Relaxed structures from a DFT study of these cases:
- Sn on In's site near the interface of amorphous Al2O3 on amorphous In3GaZn2O8
- Sn on In's site with added H near the interface of amorphous Al2O3 on amorphous In3GaZn2O8

They can include metastable forms and reference structures, such as a clean host or a free molecule. Learned potentials proposed many of the starting structures, and made any amorphous part.

A periodic cell (Al52Ga10HIn29O158SnZn20, charge +2), relaxed in r2SCAN:
271
Lattice="11 0 0 0 11 0 0 0 26.1985" pbc="T T T"
O 0.363 10.121 0.205
In 8.295 3.505 0.32
O 7.538 9.457 0.26
In 2.542 3.752 0.602
O 5.574 7.121 0.613
Zn 6.894 0.209 0.813
Zn 3.575 0.361 0.768
Ga 5.74 5.235 1.046
O 9.26 5.175 0.989
In 3.501 7.449 1.099
In 9.409 9.155 1.09
O 5.975 3.186 1.152
O 1.356 7.771 1.185
O 3.859 5.205 1.42
In 0.105 6.075 1.399
Zn 0.047 2.481 1.572
O 9.185 2.246 1.694
O 3.293 9.689 1.729
O 3.304 2.054 1.918
Zn 1.355 9.749 1.945
O 1.058 3.992 2.278
O 9.443 7.51 2.408
O 5.838 0.107 2.46
O 0.862 0.832 2.538
O 8.853 10.55 2.58
Zn 8.462 5.739 2.665
In 5.333 2.132 2.788
O 6.535 5.612 2.767
O 3.985 7.264 3.17
Zn 4.101 5.167 3.402
Ga 10.338 0.156 3.471
Ga 2.329 1.571 3.455
Zn 8.867 2.768 3.493
In 4.312 9.486 3.545
O 0.581 6.532 3.622
O 0.235 9.48 3.622
O 7.173 1.992 3.929
O 9.441 4.533 4.005
Ga 10.21 7.757 4.097
In 7.275 10.713 4.123
O 4.687 3.513 4.234
Zn 2.335 7.13 4.249
O 3.492 0.365 4.283
In 0.642 4.45 4.306
O 6.158 8.939 4.253
In 6.393 6.89 4.542
O 10.058 1.549 4.601
O 2.653 5.303 4.838
O 1.768 2.583 4.9
O 8.546 7.141 5.008
O 2.965 8.717 5.203
Zn 1.211 9.524 5.318
In 6.322 2.889 5.609
O 8.818 10.209 5.592
O 6.843 4.998 5.693
O 6.294 0.526 5.925
O 10.87 8.129 5.898
Zn 4.262 0.527 6.027
In 8.95 5.043 6.028
In 3.155 3.86 6.151
O 0.09 4.825 6.322
O 5.184 6.941 6.298
In 9.174 1.095 6.446
Zn 1.187 1.576 6.515
O 4.537 2.38 6.657
O 8.137 2.97 6.778
In 8.891 8.423 6.773
O 1.329 10.643 6.842
Zn 0.399 6.569 7.025
In 3.872 8.257 7.081
Zn 5.847 5.459 7.315
O 10.665 1.772 7.643
O 4.331 10.301 7.622
O 2.114 2.854 7.732
O 9.368 6.462 7.657
O 1.799 7.761 7.877
O 7.173 8.768 7.897
In 6.443 10.777 7.874
O 4.162 4.72 8.108
Ga 0.941 9.481 8.171
O 8.321 0.565 8.354
In 3.981 2.549 8.713
O 10.184 9.207 8.791
In 7.746 2.745 8.857
O 5.92 1.665 9.009
O 6.802 4.906 8.975
In 0.395 3.045 9.081
Zn 8.703 5.546 9.219
O 4.433 8.056 9.236
O 9.431 3.799 9.682
In 6.588 7.935 9.673
Zn 2.197 7.54 9.818
O 1.798 9.663 9.828
In 3.924 10.119 9.798
In 9.407 0.078 10.028
O 3.263 1.063 10.001
In 4.776 5.23 10.052
O 6.14 10.021 10.162
Ga 10.122 8.066 10.324
O 1.843 3.814 10.383
O 8.484 7.161 10.386
O 10.875 1.413 10.465
O 0.482 6.899 10.606
Zn 1.511 0.467 10.683
H 6.671 10.581 10.745
O 4.589 3.297 10.758
O 7.937 1.582 10.885
Zn 5.965 1.902 11.04
O 3.199 6.443 11.101
O 5.936 6.546 11.226
O 9.835 9.533 11.483
Ga 2.944 2.83 11.61
In 9.257 2.854 11.857
In 1.368 5.35 11.864
O 3.685 9.481 11.961
Zn 7.926 6.335 12.14
O 2.117 1.333 12.343
Sn 4.472 7.565 12.257
O 10.845 3.957 12.409
O 7.924 4.477 12.53
O 5.306 1.243 12.722
O 2.892 4.186 12.847
O 6.079 8.614 12.801
Zn 5.387 10.394 13.029
O 10.014 1.366 13.326
Ga 9.884 9.008 13.275
O 8.634 7.628 13.418
Ga 0.831 1.444 13.627
In 2.383 9.451 13.632
O 0.582 8.366 13.69
O 3.45 7.5 13.924
O 0.83 5.682 13.973
Al 10.932 4.206 14.139
O 5.672 3.903 14.213
Al 7.53 4.217 14.247
Ga 5.888 2.067 14.258
Zn 3.837 4.479 14.401
O 7.699 2.412 14.46
In 7.134 8.5 14.635
O 1.305 10.943 14.576
O 0.924 2.89 14.748
O 6.354 10.465 14.736
O 9.38 9.913 14.823
O 9.393 4.512 14.942
Al 0.684 7.088 14.932
In 9.126 1.076 15.243
O 7.256 5.726 15.312
O 3.052 9.361 15.651
O 10.151 7.252 15.831
O 4.039 5.779 15.903
Al 8.945 5.938 15.936
Al 3.64 7.629 15.865
O 5.601 7.688 15.949
O 5.233 1.577 15.956
O 1.906 6.889 16.148
O 2.995 3.54 16.278
Al 9.743 8.961 16.325
Al 1.829 10.511 16.282
Al 6.137 0.077 16.358
Al 5.763 5.854 16.392
Al 1.207 2.648 16.524
O 8.055 8.485 16.644
O 10.37 2.071 16.702
Al 2.338 5.202 16.689
O 7.827 0.396 16.824
O 2.047 1.142 16.866
O 0.276 9.706 16.929
Al 4.515 2.881 16.976
O 0.614 4.334 17.026
O 5.73 4.181 17.21
O 5.468 9.841 17.413
Al 9.758 3.567 17.452
O 8.861 5.138 17.498
Al 6.515 8.276 17.514
O 3.82 7.759 17.849
O 8.023 2.874 17.867
O 6.608 6.412 17.965
Al 7.249 4.45 18.127
O 2.574 10.243 18.175
Al 7.903 1.221 18.387
O 2.518 5.322 18.436
Al 4.07 9.401 18.379
O 4.176 2.037 18.46
Al 2.512 1.127 18.714
Al 0.812 9.621 18.677
O 1.403 2.588 18.777
Al 2.695 6.97 18.962
Al 1.097 4.386 19.107
O 6.443 0.599 19.18
O 10.177 3.503 19.231
O 1.309 8.003 19.166
O 6.806 8.554 19.261
O 10.136 9.104 19.286
O 9.32 0.885 19.393
O 0.796 0.222 19.549
O 0.016 5.756 19.484
Al 10.875 1.856 19.552
Al 7.198 6.823 19.703
O 7.489 4.756 19.878
Al 10.649 7.45 19.937
Al 5.039 1.545 19.965
Al 9.415 5.056 20.025
O 8.906 6.827 20.059
O 4.508 9.366 20.154
Al 6.358 9.995 20.322
Al 9.455 10.354 20.29
O 3.333 0.867 20.395
O 3.428 6.791 20.545
O 5.883 2.848 20.942
O 1.844 4.312 20.882
O 5.916 6.406 20.875
O 7.95 10.221 21.101
O 0.433 1.916 21.278
Al 6.097 4.654 21.314
Al 4.811 7.774 21.311
O 5.537 0.371 21.409
Al 0.939 0.202 21.476
Al 3.764 10.474 21.51
Al 2.938 5.503 21.635
O 0.139 7.436 21.646
O 2.05 9.828 21.553
O 9.776 4.672 21.72
O 10.4 10.412 21.753
O 6.154 8.791 21.972
Al 1.384 3.1 22.086
O 4.352 4.577 22.197
Al 6.436 1.701 22.268
Al 1.69 8.164 22.408
Al 0.136 5.77 22.573
O 3.618 8.301 22.588
O 8.126 2.176 22.672
Al 7.556 9.527 22.677
O 7.157 4.8 22.816
O 1.915 6.327 22.799
Al 8.722 3.906 22.914
O 2.775 2.398 22.974
O 0.69 4.072 23.317
O 3.951 10.903 23.326
O 0.993 0.43 23.445
Al 4.127 3.404 23.51
O 8.988 8.873 23.489
Al 10.454 9.993 23.451
O 7.028 0.019 23.629
O 5.569 2.376 23.682
Al 2.629 0.876 23.893
O 0.746 8.81 23.881
O 10.069 5.937 23.971
O 5.014 6.426 24.053
Al 8.383 1.288 24.235
Al 6.553 5.73 24.227
Al 4.125 7.878 24.211
Al 5.378 10.761 24.376
Al 9.285 7.377 24.478
O 9.798 0.296 24.578
O 9.29 3.44 24.554
O 7.572 7.074 24.842
O 5.37 9.059 24.827
Al 10.986 4.044 24.915
O 3.995 3.392 25.288
Al 0.485 0.691 25.358
O 2.808 8.036 25.356
O 2.309 0.726 25.576
Al 5.667 2.585 25.595
O 6.57 4.568 25.564
Al 1.02 8.441 25.645
O 7.429 1.757 25.656
O 5.161 0.748 25.841
O 0.388 2.439 25.814
Al 6.546 8.171 25.823
O 10.257 7.824 25.873
O 1.035 5.022 25.976

A periodic cell (Al52Ga10HIn29O158SnZn20, charge +2), relaxed in r2SCAN:
271
Lattice="11 0 0 0 11 0 0 0 26.1985" pbc="T T T"
O 0.328 10.075 0.216
O 7.535 9.48 0.256
In 8.241 3.522 0.397
In 2.55 3.756 0.637
O 5.544 7.161 0.623
Zn 6.921 0.239 0.815
Zn 3.592 0.346 0.773
O 9.224 5.187 1.01
Ga 5.728 5.274 1.043
In 3.473 7.461 1.103
In 9.395 9.125 1.077
O 5.977 3.204 1.161
O 1.325 7.743 1.171
O 3.851 5.224 1.422
In 0.082 6.051 1.405
Zn 0.045 2.45 1.619
O 9.181 2.244 1.717
O 3.27 9.682 1.739
O 3.293 2.047 1.918
Zn 1.335 9.723 1.954
O 1.04 3.995 2.277
O 5.838 0.119 2.447
O 9.435 7.509 2.412
O 0.856 0.808 2.555
O 8.844 10.532 2.579
Zn 8.448 5.748 2.699
In 5.325 2.135 2.793
O 6.517 5.634 2.764
O 3.957 7.272 3.174
Zn 4.113 5.192 3.409
Ga 10.321 0.128 3.487
Ga 2.329 1.549 3.461
Zn 8.863 2.751 3.527
O 0.562 6.534 3.628
O 0.231 9.463 3.631
In 4.292 9.477 3.554
O 7.158 1.982 3.946
O 9.429 4.527 4.013
Ga 10.191 7.762 4.113
In 7.262 10.714 4.137
O 4.685 3.528 4.228
O 6.147 8.946 4.236
O 3.517 0.371 4.285
In 0.63 4.458 4.31
Zn 2.313 7.139 4.264
In 6.394 6.905 4.546
O 10.042 1.523 4.612
O 2.643 5.309 4.825
O 1.757 2.583 4.884
O 8.532 7.145 5.015
O 2.952 8.722 5.22
Zn 1.192 9.517 5.34
In 6.313 2.886 5.625
O 8.818 10.187 5.587
O 6.837 5.001 5.674
O 10.845 8.133 5.912
Zn 4.293 0.495 6.037
O 6.322 0.51 5.989
In 8.944 5.036 6.039
In 3.146 3.855 6.118
O 0.084 4.835 6.323
O 5.193 6.975 6.296
In 9.136 1.071 6.46
Zn 1.167 1.587 6.5
O 4.513 2.368 6.623
O 8.129 2.979 6.772
In 8.857 8.427 6.812
O 1.277 10.657 6.849
Zn 0.384 6.576 7.033
In 3.862 8.259 7.107
Zn 5.864 5.49 7.291
O 10.632 1.856 7.577
O 4.29 10.306 7.646
O 2.106 2.872 7.727
O 9.351 6.465 7.657
O 1.78 7.759 7.876
O 7.163 8.784 7.986
In 6.413 10.789 7.99
O 4.169 4.732 8.064
Ga 0.922 9.473 8.171
O 8.318 0.589 8.381
In 3.987 2.584 8.67
O 10.173 9.204 8.796
In 7.77 2.784 8.858
O 6.814 4.872 8.944
O 5.911 1.733 8.963
In 0.367 3.045 9.056
Zn 8.656 5.609 9.232
O 4.338 7.993 9.268
O 9.45 3.868 9.694
Zn 2.279 7.527 9.811
O 1.811 9.675 9.811
In 3.926 10.148 9.832
In 6.551 8.167 9.857
O 3.185 1.143 10.022
In 4.852 5.247 9.976
In 9.275 0.087 10.125
O 6.019 10.182 10.247
Ga 10.136 8.077 10.318
O 10.816 1.408 10.431
O 1.808 3.765 10.419
O 8.474 7.215 10.41
O 0.522 6.924 10.589
Zn 1.386 0.376 10.673
O 4.583 3.32 10.752
O 7.944 1.677 10.875
Zn 5.96 1.718 10.952
O 3.203 6.335 11.17
O 5.931 6.548 11.215
Ga 2.922 2.586 11.412
O 9.874 9.542 11.504
In 9.266 2.921 11.839
In 1.343 5.338 11.807
O 3.667 9.426 11.959
Zn 7.917 6.367 12.14
O 2.051 1.228 12.332
Sn 4.458 7.534 12.278
O 10.873 3.977 12.434
H 3.912 4.295 12.382
O 7.94 4.514 12.541
O 5.262 1.233 12.674
O 3.092 4.024 12.828
O 6.112 8.554 12.769
Zn 5.571 10.382 12.764
O 9.998 1.409 13.331
Ga 9.918 8.989 13.286
O 8.652 7.626 13.439
Ga 0.807 1.407 13.643
In 2.421 9.473 13.646
O 0.622 8.343 13.671
O 0.974 5.632 13.969
O 3.463 7.491 13.957
O 5.641 3.89 14.148
Ga 5.877 2.039 14.202
Al 7.51 4.214 14.235
Al 10.979 4.202 14.167
O 7.676 2.42 14.452
Zn 3.816 4.333 14.598
In 7.14 8.525 14.623
O 1.289 10.922 14.602
O 1.016 2.885 14.715
O 6.385 10.494 14.653
O 9.412 9.912 14.822
O 9.433 4.513 14.943
Al 0.735 7.064 14.906
In 9.101 1.071 15.227
O 7.259 5.697 15.312
O 3.069 9.365 15.667
O 10.188 7.235 15.795
O 5.228 1.574 15.925
O 4.042 5.782 15.944
Al 8.957 5.943 15.919
Al 3.651 7.631 15.878
O 5.62 7.688 15.941
O 1.914 6.898 16.169
Al 6.136 0.067 16.294
O 3.029 3.538 16.301
Al 9.777 8.942 16.31
Al 1.84 10.505 16.301
Al 5.774 5.861 16.4
Al 1.215 2.638 16.515
O 10.385 2.083 16.65
O 8.085 8.462 16.629
Al 2.326 5.217 16.723
O 7.815 0.394 16.802
O 2.063 1.144 16.871
O 0.292 9.696 16.94
Al 4.552 2.854 17
O 0.638 4.337 16.967
O 5.747 4.172 17.199
Al 9.768 3.572 17.415
O 5.484 9.842 17.379
O 8.873 5.144 17.486
Al 6.54 8.28 17.504
O 8.039 2.872 17.841
O 3.833 7.76 17.86
O 6.616 6.413 17.96
Al 7.265 4.448 18.117
O 2.589 10.248 18.182
Al 7.898 1.219 18.369
Al 4.091 9.408 18.368
O 4.191 2.032 18.479
O 2.516 5.323 18.463
Al 2.518 1.131 18.729
Al 0.823 9.624 18.688
O 1.413 2.601 18.77
Al 2.704 6.978 18.979
Al 1.101 4.388 19.145
O 6.445 0.607 19.174
O 10.194 3.508 19.191
O 1.317 8.008 19.175
O 6.807 8.561 19.252
O 10.142 9.111 19.286
O 9.327 0.887 19.365
O 0.807 0.235 19.541
Al 10.877 1.862 19.544
O 0.016 5.767 19.452
Al 7.195 6.825 19.701
O 7.493 4.759 19.865
Al 10.646 7.454 19.927
Al 5.054 1.556 19.995
Al 9.415 5.057 19.986
O 8.906 6.829 20.041
O 4.511 9.376 20.148
Al 6.356 10.008 20.315
Al 9.451 10.362 20.28
O 3.326 0.887 20.413
O 3.419 6.795 20.569
O 1.825 4.326 20.914
O 5.912 6.409 20.872
O 5.897 2.854 20.972
O 7.947 10.239 21.088
O 0.432 1.924 21.269
Al 6.108 4.655 21.332
Al 4.811 7.78 21.322
O 5.543 0.384 21.402
Al 0.942 0.211 21.476
O 2.047 9.832 21.544
Al 3.766 10.487 21.505
O 0.127 7.442 21.638
O 9.819 4.649 21.654
Al 2.926 5.516 21.669
O 10.396 10.428 21.742
O 6.15 8.807 21.972
Al 1.353 3.109 22.109
O 4.343 4.588 22.215
Al 6.485 1.696 22.314
Al 1.673 8.174 22.404
Al 0.09 5.774 22.554
O 3.602 8.306 22.59
O 8.147 2.293 22.695
Al 7.532 9.589 22.678
O 7.16 4.864 22.832
O 1.869 6.325 22.822
O 2.745 2.423 23.011
Al 8.786 4.083 22.982
O 0.625 4.065 23.346
O 3.953 10.924 23.312
O 0.993 0.438 23.433
Al 10.425 10.015 23.441
Al 4.12 3.411 23.524
O 8.956 8.911 23.488
O 7.006 0.096 23.584
O 5.563 2.395 23.697
O 9.805 5.894 23.801
Al 2.625 0.873 23.893
O 0.717 8.822 23.872
O 4.973 6.449 24.067
Al 6.518 5.769 24.237
Al 4.107 7.915 24.219
Al 8.507 1.496 24.27
Al 9.216 7.387 24.438
Al 5.383 10.807 24.364
O 9.809 0.33 24.581
O 9.312 3.361 24.607
O 5.35 9.102 24.827
O 7.518 7.119 24.853
Al 0.036 3.872 24.973
O 3.982 3.395 25.306
Al 0.501 0.621 25.375
O 2.781 8.047 25.354
O 2.317 0.627 25.569
Al 5.661 2.593 25.599
O 6.557 4.605 25.575
Al 0.99 8.415 25.632
O 7.431 1.787 25.667
O 5.162 0.769 25.846
O 10.237 7.769 25.821
Al 6.514 8.216 25.835
O 0.437 2.351 25.866
O 0.994 4.972 25.973

A periodic cell (Al52Ga10HIn29O158SnZn20, charge +2), relaxed in HSE06:
271
Lattice="11 0 0 0 11 0 0 0 26.1985" pbc="T T T"
O 0.322 10.057 0.206
O 7.529 9.466 0.251
In 8.243 3.521 0.392
In 2.577 3.753 0.647
O 5.528 7.172 0.603
Zn 6.911 0.224 0.796
Zn 3.596 0.338 0.767
O 9.24 5.168 1.019
Ga 5.735 5.293 1.036
O 5.994 3.201 1.142
In 3.466 7.462 1.089
O 1.315 7.71 1.143
In 9.378 9.097 1.068
O 3.865 5.218 1.417
In 0.094 6.017 1.401
Zn 0.057 2.434 1.599
O 9.189 2.255 1.706
O 3.267 9.669 1.741
O 3.302 2.037 1.92
Zn 1.33 9.707 1.939
O 1.051 3.981 2.277
O 5.843 0.132 2.438
O 9.448 7.498 2.4
O 0.86 0.8 2.551
O 8.849 10.503 2.576
Zn 8.46 5.736 2.702
In 5.352 2.139 2.768
O 6.52 5.659 2.755
O 3.929 7.263 3.151
Zn 4.109 5.167 3.407
Ga 10.327 0.108 3.467
Ga 2.335 1.535 3.459
Zn 8.875 2.722 3.526
O 0.559 6.509 3.616
O 0.237 9.45 3.625
In 4.265 9.448 3.562
O 7.161 1.974 3.941
O 9.432 4.505 4.015
Ga 10.199 7.747 4.097
In 7.253 10.704 4.123
O 4.702 3.498 4.205
O 6.128 8.939 4.211
O 3.476 0.324 4.293
In 0.633 4.443 4.307
Zn 2.311 7.1 4.26
In 6.405 6.904 4.549
O 10.041 1.482 4.609
O 2.652 5.273 4.835
O 1.76 2.571 4.88
O 8.525 7.139 4.994
O 2.934 8.683 5.224
Zn 1.186 9.498 5.35
In 6.314 2.881 5.606
O 8.776 10.185 5.605
O 6.841 4.988 5.684
O 10.82 8.122 5.897
Zn 4.303 0.512 6.017
O 6.316 0.511 5.96
In 8.94 5.016 6.028
In 3.132 3.833 6.143
O 0.073 4.847 6.298
O 5.199 6.954 6.279
In 9.149 1.061 6.459
Zn 1.153 1.581 6.508
O 4.526 2.38 6.63
O 8.116 2.954 6.76
In 8.841 8.41 6.785
O 1.209 10.647 6.852
Zn 0.354 6.578 7.035
In 3.86 8.223 7.084
Zn 5.847 5.462 7.302
O 10.612 1.914 7.561
O 9.317 6.453 7.639
O 4.331 10.269 7.592
O 2.118 2.84 7.73
O 1.758 7.761 7.876
In 6.437 10.793 7.938
O 7.179 8.804 7.983
O 4.163 4.708 8.096
Ga 0.895 9.468 8.184
O 8.334 0.568 8.38
In 3.994 2.561 8.694
In 7.785 2.768 8.837
O 10.16 9.19 8.829
O 5.941 1.705 8.941
O 6.789 4.875 8.969
In 0.384 3.04 9.067
Zn 8.637 5.594 9.23
O 4.375 7.976 9.19
O 9.446 3.85 9.677
In 3.909 10.105 9.728
Zn 2.197 7.55 9.822
In 6.524 8.103 9.793
O 1.803 9.685 9.797
O 3.28 1.083 9.989
In 4.794 5.247 10.018
In 9.318 0.075 10.111
Ga 10.094 8.062 10.35
O 5.978 10.084 10.309
O 10.853 1.384 10.41
O 1.814 3.802 10.382
O 8.435 7.187 10.427
O 0.48 6.925 10.648
Zn 1.511 0.478 10.651
O 4.622 3.31 10.757
O 7.979 1.668 10.86
Zn 5.981 1.774 10.927
O 3.188 6.407 11.106
O 5.893 6.568 11.249
O 9.804 9.525 11.524
Ga 2.955 2.817 11.555
In 9.295 2.914 11.805
In 1.386 5.343 11.858
O 3.61 9.386 11.924
Zn 7.868 6.366 12.188
O 2.103 1.347 12.316
Sn 4.412 7.521 12.294
Zn 5.53 10.33 12.331
O 10.849 4 12.426
O 5.375 1.171 12.644
O 7.9 4.475 12.564
O 2.943 4.168 12.817
O 6 8.582 12.889
H 5.489 3.786 13.052
Ga 9.878 8.975 13.303
O 10.027 1.443 13.36
O 8.563 7.663 13.487
Ga 0.85 1.452 13.626
O 0.583 8.376 13.729
In 2.411 9.453 13.65
O 5.608 3.708 14.008
O 0.872 5.674 13.996
O 3.403 7.481 13.952
Al 10.963 4.206 14.155
Ga 6.027 1.625 14.28
Al 7.622 4.142 14.273
Zn 3.672 4.323 14.501
O 7.69 2.384 14.553
In 7.084 8.681 14.644
O 1.344 10.957 14.575
O 0.974 2.899 14.754
O 9.39 9.929 14.833
O 6.439 10.695 14.768
O 9.411 4.512 14.938
Al 0.699 7.084 14.948
In 9.167 1.066 15.271
O 7.215 5.593 15.318
O 3.045 9.344 15.671
O 10.146 7.245 15.826
O 4.037 5.753 15.883
Al 8.914 5.95 15.91
Al 3.63 7.612 15.863
O 5.609 7.678 15.931
O 5.271 1.59 16.023
O 1.905 6.878 16.183
O 3.016 3.535 16.296
Al 9.744 8.956 16.32
Al 1.837 10.511 16.287
Al 5.749 5.856 16.391
Al 6.195 0.113 16.483
Al 1.204 2.642 16.542
O 8.04 8.49 16.612
O 10.383 2.094 16.695
Al 2.325 5.204 16.725
O 7.904 0.391 16.889
O 2.049 1.142 16.883
O 0.278 9.707 16.925
Al 4.53 2.871 17.02
O 0.634 4.337 17.011
O 5.729 4.181 17.199
Al 9.773 3.589 17.445
O 5.476 9.813 17.4
O 8.87 5.153 17.477
Al 6.515 8.252 17.506
O 8.04 2.897 17.868
O 6.613 6.404 17.946
O 3.827 7.739 17.854
Al 7.256 4.47 18.108
O 2.581 10.245 18.176
Al 7.928 1.259 18.422
Al 4.068 9.386 18.364
O 4.165 2.057 18.501
O 2.521 5.316 18.463
Al 2.51 1.129 18.735
Al 0.818 9.63 18.674
O 1.409 2.6 18.779
Al 2.69 6.971 18.974
O 6.428 0.623 19.127
Al 1.092 4.391 19.133
O 10.2 3.519 19.211
O 1.312 8.014 19.163
O 6.788 8.536 19.251
O 10.141 9.119 19.274
O 9.336 0.917 19.42
O 0.804 0.234 19.541
O 0.016 5.775 19.451
Al 10.887 1.872 19.562
Al 7.191 6.81 19.706
O 7.487 4.781 19.858
Al 10.645 7.461 19.919
Al 5.046 1.56 19.995
Al 9.415 5.071 19.986
O 8.905 6.836 20.03
O 4.499 9.371 20.138
Al 6.344 9.993 20.302
Al 9.462 10.366 20.279
O 3.324 0.878 20.411
O 3.412 6.794 20.562
O 1.819 4.331 20.913
O 5.904 6.404 20.876
O 5.9 2.855 20.973
O 7.943 10.23 21.056
O 0.449 1.919 21.278
Al 6.101 4.654 21.342
Al 4.805 7.779 21.312
O 5.553 0.387 21.375
Al 0.944 0.205 21.478
O 2.046 9.828 21.543
Al 3.763 10.48 21.494
O 9.816 4.656 21.648
O 0.125 7.444 21.629
Al 2.92 5.518 21.666
O 10.396 10.426 21.74
O 6.142 8.817 21.949
Al 1.355 3.117 22.108
O 4.335 4.586 22.22
Al 6.493 1.696 22.314
Al 1.667 8.172 22.397
Al 0.083 5.777 22.541
O 3.597 8.302 22.581
O 8.147 2.312 22.699
Al 7.524 9.599 22.652
O 7.154 4.869 22.836
O 1.859 6.327 22.813
O 2.737 2.43 23.022
Al 8.794 4.119 22.993
O 0.615 4.07 23.34
O 3.956 10.933 23.288
O 0.998 0.428 23.428
Al 10.414 10.006 23.434
Al 4.121 3.407 23.526
O 8.941 8.915 23.465
O 6.996 0.1 23.553
O 5.559 2.389 23.691
O 9.777 5.899 23.77
Al 2.626 0.869 23.883
O 0.706 8.816 23.862
O 4.97 6.459 24.061
Al 6.511 5.777 24.236
Al 4.101 7.921 24.212
Al 8.532 1.526 24.264
Al 5.384 10.816 24.34
Al 9.203 7.393 24.414
O 9.809 0.329 24.562
O 9.324 3.365 24.608
O 7.509 7.13 24.836
O 5.344 9.112 24.808
Al 0.057 3.834 24.969
O 3.992 3.388 25.307
O 2.776 8.048 25.347
Al 0.508 0.593 25.356
O 2.324 0.601 25.554
O 7.438 1.794 25.648
Al 5.668 2.583 25.591
O 6.569 4.63 25.583
Al 0.977 8.406 25.62
O 5.169 0.763 25.831
O 0.439 2.315 25.849
O 10.22 7.774 25.796
Al 6.5 8.219 25.813
O 1.006 4.925 25.979
